Relaxed structures from a DFT study of gaseous MeSO3H; name: methanesulfonic acid

They can include metastable forms and fragments. An ion may have rearranged or come apart. Learned potentials proposed many of the starting structures.

The neutral form of the molecule with SMILES CS(O)(=O)=O (1 C, 4 H, 3 O and 1 S atoms, singlet), relaxed in ωB97X-D3(BJ):
9
pbc="F F F"
C -1.079 -0.058 0.269
S 0.624 -0.385 -0.046
O 0.993 0.821 -1.029
O 1.377 -0.189 1.156
O 0.722 -1.589 -0.796
H -1.438 -0.863 0.909
H -1.17 0.902 0.773
H -1.612 -0.061 -0.681
H 1.583 1.422 -0.555

The cation of the molecule with SMILES CS(O)(=O)=O (1 C, 4 H, 3 O and 1 S atoms, charge +1, doublet), relaxed in ωB97X-D3(BJ):
9
pbc="F F F"
C -1.151 -0.065 0.268
S 0.557 -0.221 0.015
O 0.881 1.047 -0.774
O 1.345 -0.349 1.242
O 0.956 -1.445 -0.682
H -1.454 -0.947 0.836
H -1.323 0.857 0.83
H -1.633 -0.03 -0.712
H 1.823 1.152 -1.022

The anion of the molecule with SMILES CS(O)(=O)=O (1 C, 4 H, 3 O and 1 S atoms, charge -1, doublet), relaxed in ωB97X-D3(BJ):
9
pbc="F F F"
C -1.075 -0.442 1.822
S 1.621 0.462 -1.32
O 0.086 1.225 -1.173
O 1.477 -0.115 -2.681
O 1.571 -0.576 -0.269
H -0.225 -0.512 1.152
H -1.266 -1.203 2.57
H -1.753 0.398 1.744
H -0.436 0.762 -1.843

The neutral form of the molecule with SMILES CS([O])(=O)=O (1 C, 3 H, 3 O and 1 S atoms, doublet), relaxed in ωB97X-D3(BJ):
8
pbc="F F F"
C -0.899 -0.192 0.095
S 0.82 0.106 -0.126
O 0.972 1.454 -0.714
O 1.385 -0.976 -0.86
O 1.406 0.373 1.207
H -1.352 -0.274 -0.893
H -1.326 0.638 0.654
H -1.008 -1.13 0.638

The cation of the molecule with SMILES CS([O])(=O)=O (1 C, 3 H, 3 O and 1 S atoms, charge +1, singlet), relaxed in ωB97X-D3(BJ):
8
pbc="F F F"
C -1.078 -0.502 0.041
S 1.309 0.616 -0.101
O 2.23 1.158 -1
O 0.058 0.13 -0.753
O 1.392 0.469 1.29
H -1.82 -0.671 -0.733
H -1.397 0.223 0.785
H -0.694 -1.423 0.471

The anion of the molecule with SMILES CS([O])(=O)=O (1 C, 3 H, 3 O and 1 S atoms, charge -1, singlet), relaxed in ωB97X-D3(BJ):
8
pbc="F F F"
C 0.904 -0.015 -0.018
S -0.891 0.015 0.017
O -1.242 1.358 -0.437
O -1.232 -0.249 1.413
O -1.29 -1.047 -0.903
H 1.234 0.175 -1.039
H 1.276 0.761 0.653
H 1.241 -0.998 0.314

The neutral form of the molecule with SMILES [CH2]S(=O)(=O)O (1 C, 3 H, 3 O and 1 S atoms, doublet), relaxed in ωB97X-D3(BJ):
8
pbc="F F F"
C -1.213 -0.006 -0.053
S 0.443 0.437 0.135
O 0.812 0.26 1.505
O 0.664 1.655 -0.566
O 1.199 -0.692 -0.707
H -1.711 -0.501 0.768
H -1.7 0.221 -0.99
H 1.505 -1.374 -0.093

The cation of the molecule with SMILES [CH2]S(=O)(=O)O (1 C, 3 H, 3 O and 1 S atoms, charge +1, singlet), relaxed in ωB97X-D3(BJ):
8
pbc="F F F"
C -0.361 -1.625 -0.756
S 0.364 2.259 1.523
O -0.011 0.9 1.144
O 0.947 3.06 0.51
O 0.097 -0.493 -0.938
H -0.751 -1.927 0.221
H -0.361 -2.309 -1.607
H 0.078 0.135 -0.097

The anion of the molecule with SMILES [CH2]S(=O)(=O)O (1 C, 3 H, 3 O and 1 S atoms, charge -1, singlet), relaxed in ωB97X-D3(BJ):
8
pbc="F F F"
C -1.278 0.435 0.008
S 0.337 0.288 0.178
O 0.763 0.179 1.565
O 1.09 1.202 -0.667
O 0.8 -1.215 -0.441
H -1.856 -0.206 0.662
H -1.608 0.575 -1.014
H 1.752 -1.259 -0.29
